Relaxed structures from a DFT study of the MnP-type NiSi(010) / 7 S atoms per nm² / MnP-type NiSi(010) junction

They can include metastable forms and reference structures, such as a clean host or a free molecule. Learned potentials proposed many of the starting structures, and made any amorphous part.

One of the parted halves (Ni28SSi28), relaxed in r2SCAN with the first 24 atoms held:
57
Lattice="7.5596 0 0 0.6488 7.5317 0 0 0 38" pbc="T T F"
Si 1.579 0.156 6.5
Si 6.043 0.783 6.5
Ni 2.607 2.285 6.5
Ni 0.378 3.708 6.5
Si 5.683 3.921 6.5
Si 2.587 4.549 6.5
Ni 6.711 6.051 6.5
Ni 4.482 7.474 6.5
Ni 0 0 8.172
Si 4.123 1.502 8.172
Si 1.027 2.13 8.172
Ni 6.333 2.343 8.172
Ni 4.104 3.766 8.172
Si 0.668 5.268 8.172
Si 5.132 5.895 8.172
Ni 2.878 6.109 8.172
Si 1.579 0.156 9.844
Si 6.043 0.783 9.844
Ni 2.607 2.285 9.844
Ni 0.378 3.708 9.844
Si 5.683 3.921 9.844
Si 2.587 4.549 9.844
Ni 6.711 6.051 9.844
Ni 4.482 7.474 9.844
Ni 7.557 0.008 11.538
Si 4.139 1.504 11.502
Si 1.02 2.13 11.503
Ni 6.335 2.346 11.508
Ni 4.105 3.773 11.518
Si 0.667 5.268 11.517
Si 5.128 5.895 11.504
Ni 2.87 6.118 11.499
Ni 2.611 2.291 13.131
Si 1.602 0.168 13.189
Si 6.038 0.804 13.213
Ni 0.385 3.7 13.197
Si 5.712 3.917 13.165
Si 2.568 4.568 13.172
Ni 6.703 6.058 13.175
Ni 4.488 7.468 13.158
Ni 4.097 3.768 14.727
Ni 0.03 0.028 14.839
Si 4.11 1.516 14.834
Si 0.665 5.309 14.819
Si 1.059 2.14 14.873
Ni 6.322 2.339 14.919
Si 5.097 5.873 14.855
Ni 2.864 6.095 14.887
Ni 6.73 6.007 16.334
Ni 0.421 3.726 16.351
Ni 4.513 7.452 16.361
Si 1.642 0.246 16.468
Si 5.979 0.702 16.462
Ni 2.677 2.277 16.452
Si 5.698 3.98 16.479
Si 2.521 4.536 16.494
S 3.988 3.639 17.893

One of the parted halves (Ni28S3Si28), relaxed in r2SCAN with the first 24 atoms held:
59
Lattice="7.5596 0 0 0.6488 7.5317 0 0 0 38" pbc="T T F"
Si 4.328 1.279 26.849
Si 1.232 1.906 26.849
Ni 6.538 2.119 26.849
Ni 4.309 3.542 26.849
Si 0.873 5.044 26.849
Si 5.336 5.672 26.849
Ni 3.083 5.885 26.849
Ni 0.854 7.308 26.849
Si 6.248 0.559 28.521
Ni 2.811 2.062 28.521
Ni 0.582 3.484 28.521
Si 5.888 3.698 28.521
Si 2.792 4.325 28.521
Ni 6.916 5.827 28.521
Ni 4.686 7.25 28.521
Si 2.433 7.464 28.521
Si 4.328 1.279 30.193
Si 1.232 1.906 30.193
Ni 6.538 2.119 30.193
Ni 4.309 3.542 30.193
Si 0.873 5.044 30.193
Si 5.336 5.672 30.193
Ni 3.083 5.885 30.193
Ni 0.854 7.308 30.193
S 7.046 4.159 18.681
S 2.805 2.416 18.853
S 4.644 6.935 18.862
Si 5.56 5.283 19.954
Si 4.403 1.257 20.101
Ni 6.537 2.25 20.214
Si 0.864 5.098 20.212
Ni 3.103 5.865 20.244
Si 1.231 1.862 20.283
Ni 4.245 3.492 20.355
Ni 0.876 7.367 20.359
Si 6.242 0.589 21.773
Si 2.77 4.311 21.834
Ni 6.872 5.829 21.772
Si 2.497 7.45 21.828
Ni 0.616 3.481 21.894
Si 5.892 3.692 21.898
Ni 4.732 7.292 21.917
Ni 2.842 2.015 21.984
Si 1.22 1.872 23.541
Ni 6.542 2.118 23.52
Ni 4.306 3.544 23.541
Si 0.875 5.07 23.499
Si 5.35 5.667 23.495
Ni 3.092 5.893 23.491
Ni 0.841 7.315 23.468
Si 4.376 1.277 23.56
Si 6.263 0.552 25.185
Ni 2.808 2.063 25.177
Ni 0.584 3.49 25.164
Si 5.89 3.708 25.188
Si 2.789 4.338 25.171
Ni 6.922 5.824 25.184
Ni 4.695 7.241 25.188
Si 2.427 7.444 25.167
